Relaxed structures from a DFT study of Ta(NtBu)(NEt2)3 adsorbed on TiN(111), with a full layer of O in the places of the next N

They can include metastable forms and reference structures, such as a clean host or a free molecule. Learned potentials proposed many of the starting structures, and made any amorphous part.

A slab (C16H39N61O38TaTi76), relaxed in vdW-DF2 with the first 76 atoms held:
231
Lattice="13.3432 0 0 -6.6716 11.5556 0 0 0 33.8184" pbc="T T F"
O 1.756 0.203 5.124
O 7.023 0.811 5.124
O 12.289 1.419 5.124
O 4.214 2.027 5.124
O 9.48 2.636 5.124
O 1.405 3.243 5.124
O 6.671 3.852 5.124
O -1.405 4.46 5.124
O 3.862 5.069 5.124
O 9.13 5.676 5.124
O 1.054 6.285 5.124
O 6.321 6.893 5.124
O -1.756 7.5 5.124
O 3.511 8.109 5.124
O -4.564 8.717 5.124
O 0.702 9.326 5.124
O 5.97 9.933 5.124
O -2.107 10.542 5.124
O 3.16 11.15 5.124
Ti 3.511 0.406 6.098
Ti 8.778 1.014 6.098
Ti 0.702 1.622 6.098
Ti 5.97 2.23 6.098
Ti 11.236 2.838 6.098
Ti 3.16 3.446 6.098
Ti 8.427 4.055 6.098
Ti 0.351 4.663 6.098
Ti 5.618 5.271 6.098
Ti -2.457 5.879 6.098
Ti 2.809 6.487 6.098
Ti 8.076 7.096 6.098
Ti 0 7.703 6.098
Ti 5.267 8.312 6.098
Ti -2.809 8.92 6.098
Ti 2.458 9.529 6.098
Ti -5.618 10.136 6.098
Ti -0.352 10.745 6.098
Ti 4.916 11.353 6.098
N 0 0 7.348
N 5.268 0.609 7.348
N 10.534 1.216 7.348
N 2.458 1.824 7.348
N 7.725 2.433 7.348
N -0.352 3.041 7.348
N 4.916 3.649 7.348
N 10.183 4.257 7.348
N 2.107 4.866 7.348
N 7.373 5.473 7.348
N -0.702 6.082 7.348
N 4.564 6.69 7.348
N -3.511 7.299 7.348
N 1.756 7.906 7.348
N 7.023 8.515 7.348
N -1.054 9.123 7.348
N 4.214 9.73 7.348
N -3.862 10.339 7.348
N 1.405 10.947 7.348
Ti 1.756 0.203 8.597
Ti 7.023 0.811 8.597
Ti 12.289 1.419 8.597
Ti 4.214 2.027 8.597
Ti 9.48 2.636 8.597
Ti 1.405 3.243 8.597
Ti 6.671 3.852 8.597
Ti -1.405 4.46 8.597
Ti 3.862 5.069 8.597
Ti 9.13 5.676 8.597
Ti 1.054 6.285 8.597
Ti 6.321 6.893 8.597
Ti -1.756 7.5 8.597
Ti 3.511 8.109 8.597
Ti -4.564 8.717 8.597
Ti 0.702 9.326 8.597
Ti 5.97 9.933 8.597
Ti -2.107 10.542 8.597
Ti 3.16 11.15 8.597
N 3.501 0.408 9.848
N 8.758 1.01 9.837
N 0.702 1.622 9.843
N 5.967 2.232 9.845
N 11.243 2.839 9.85
N 3.156 3.439 9.849
N 0.353 4.652 9.845
N -2.458 5.876 9.845
N 2.818 6.507 9.835
N -0.003 7.695 9.849
N 5.268 8.314 9.844
N -2.797 8.904 9.835
N -5.623 10.141 9.85
N 4.923 11.36 9.848
N 8.434 4.05 9.851
N 5.612 5.267 9.851
N 8.076 7.102 9.852
N 2.467 9.532 9.85
N -0.358 10.752 9.851
Ti 10.484 1.216 11.047
Ti 2.128 4.912 11.048
Ti 7.376 5.472 11.047
Ti -3.836 10.294 11.048
Ti 0.021 0.054 11.15
Ti 5.229 0.625 11.085
Ti 7.708 2.431 11.092
Ti 4.897 3.635 11.103
Ti 10.197 4.255 11.104
Ti -0.695 6.042 11.082
Ti 4.573 6.708 11.09
Ti -3.499 7.288 11.093
Ti 1.745 7.92 11.083
Ti 7.012 8.532 11.102
Ti -1.044 9.126 11.083
Ti 4.246 9.754 11.09
Ti 1.399 10.937 11.09
Ti 2.402 1.815 11.153
Ti -0.319 2.995 11.153
N 1.795 0.148 12.297
N 12.225 1.413 12.3
N 1.433 3.302 12.299
N 6.672 3.855 12.349
N 3.851 5.075 12.345
N 1.066 6.282 12.341
N -1.753 7.489 12.346
N -4.549 8.722 12.35
N -2.117 10.53 12.349
N 7.006 0.811 12.351
N 4.217 2.026 12.352
N 9.48 2.619 12.353
N -1.407 4.463 12.352
N 9.127 5.67 12.353
N 6.324 6.895 12.352
N 3.518 8.12 12.352
N 0.704 9.328 12.353
N 5.968 9.926 12.354
N 3.153 11.164 12.35
Ti 3.467 0.415 13.532
Ti 11.278 2.807 13.536
Ti 3.112 3.422 13.537
Ti 0.37 4.619 13.529
Ti -5.612 10.181 13.528
Ti 4.95 11.39 13.524
Ti 8.439 4.065 13.626
Ti 5.628 5.256 13.603
Ti 8.064 7.087 13.608
Ti -0.002 7.702 13.588
Ti 2.46 9.511 13.628
Ti -0.342 10.745 13.617
Ti 8.839 1.021 13.7
Ti 5.936 2.209 13.704
Ti -2.423 5.852 13.699
Ti 2.793 6.435 13.666
Ti 5.276 8.342 13.73
Ti -2.841 8.957 13.715
O 5.267 0.609 14.568
O 10.538 1.216 14.592
O 7.714 2.422 14.566
O 4.925 3.645 14.553
O 10.184 4.265 14.568
O 2.099 4.863 14.585
O 7.371 5.469 14.568
O -0.704 6.082 14.561
O 4.561 6.699 14.569
O -3.495 7.297 14.566
O 1.763 7.896 14.565
O 7.015 8.51 14.566
O -1.069 9.117 14.565
O 4.216 9.726 14.57
O -3.865 10.337 14.585
O 1.408 10.958 14.565
O 0.014 0.018 14.705
O 2.449 1.824 14.745
O -0.33 3.04 14.739
Ti 0.704 1.621 15.317
H 4.254 4.521 16.653
H 2.873 0.11 16.759
H 11.858 0.81 16.778
H 0.593 4.953 16.833
H 0.371 7.379 16.791
H 2.671 5.151 16.988
H 4.989 1.726 17.14
H -1.387 2.513 17.213
H -1.062 5.335 17.205
H -6.219 10.891 17.178
H 5.945 3.205 17.258
N 0.461 1.464 17.435
C 12.262 1.51 17.516
C 3.588 4.809 17.468
C -0.045 5.412 17.602
H 4.31 6.839 17.597
C -4.2 11.447 17.747
C 0.949 0.064 17.827
C 5.478 2.408 17.838
C 0.354 6.89 17.765
H -3.954 10.407 17.973
H 1.346 6.981 18.213
N 3.27 3.597 18.285
C 4.207 5.977 18.261
H 6.273 1.861 18.352
H -0.359 7.427 18.395
H 2.983 0.519 18.479
H 5.202 5.733 18.641
Ta 1.371 3.085 18.745
H 10.557 1.319 18.798
C 11.637 1.174 18.882
C 4.479 2.953 18.881
N 0.072 4.597 18.852
H -2.562 5.722 18.891
H -6.048 11.428 18.851
H 3.573 6.258 19.107
H 11.808 0.136 19.169
H 10.74 4.027 19.396
H 4.14 2.135 19.517
H 4.988 3.668 19.54
H 12.012 1.821 19.676
C -2.283 5.03 19.688
C -0.77 5.064 19.984
H -0.477 6.083 20.264
N 1.397 2.345 20.385
H -2.836 5.318 20.586
H -0.547 4.42 20.834
H 3.18 0.416 21.115
H -5.118 11.27 21.076
C 2.217 0.385 21.629
C 1.598 1.806 21.724
H -0.455 1.071 21.917
H 3.524 2.809 21.998
C 0.232 1.726 22.457
H -0.223 2.717 22.529
C 2.557 2.745 22.503
H 2.135 3.751 22.562
H -4.299 11.523 22.627
H 0.361 1.333 23.469
H 2.719 2.375 23.519

The free adsorbate (C16H39N4Ta), relaxed in vdW-DF2:
60
C16H39N4Ta
Ta -0.027 0.102 -0.052
C -0.673 -1.956 3.348
C 0.583 -1.167 2.886
C 0.878 -0.02 3.891
C 1.804 -2.125 2.815
N 0.336 -0.601 1.572
H -1.541 -1.293 3.391
H -0.518 -2.392 4.338
H -0.895 -2.762 2.644
H 1.071 -0.418 4.891
H 0.028 0.663 3.947
H 1.753 0.549 3.568
H 2.694 -1.581 2.493
H 1.614 -2.927 2.097
H 2.005 -2.573 3.792
C -3.673 1.135 1.183
C -2.29 1.801 1.346
N -1.4 1.596 0.177
C -1.601 2.578 -0.914
C -1.009 3.974 -0.618
H -3.563 0.053 1.084
H -4.194 1.507 0.296
H -4.303 1.342 2.053
H -1.796 1.387 2.227
H -2.424 2.874 1.534
H -2.671 2.673 -1.147
H -1.133 2.192 -1.829
H -1.486 4.432 0.25
H -1.158 4.64 -1.472
H 0.061 3.895 -0.416
C 2.101 2.467 -2.732
C 1.813 1.007 -2.318
N 1.725 0.788 -0.853
C 3.028 0.858 -0.148
C 3.905 -0.399 -0.336
H 2.128 2.55 -3.822
H 3.064 2.811 -2.35
H 1.328 3.138 -2.352
H 2.575 0.348 -2.758
H 0.864 0.699 -2.773
H 3.588 1.743 -0.48
H 2.826 0.998 0.915
H 4.149 -0.57 -1.387
H 4.845 -0.292 0.211
H 3.384 -1.282 0.042
C 0.596 -3.432 -1.718
C -0.632 -2.85 -0.986
N -0.798 -1.393 -1.205
C -1.56 -1.057 -2.432
C -3.089 -1.192 -2.273
H 0.667 -4.511 -1.554
H 1.513 -2.964 -1.35
H 0.536 -3.258 -2.796
H -0.526 -3.026 0.086
H -1.535 -3.384 -1.308
H -1.335 -0.023 -2.725
H -1.216 -1.681 -3.269
H -3.594 -0.947 -3.212
H -3.37 -2.21 -1.995
H -3.449 -0.515 -1.497
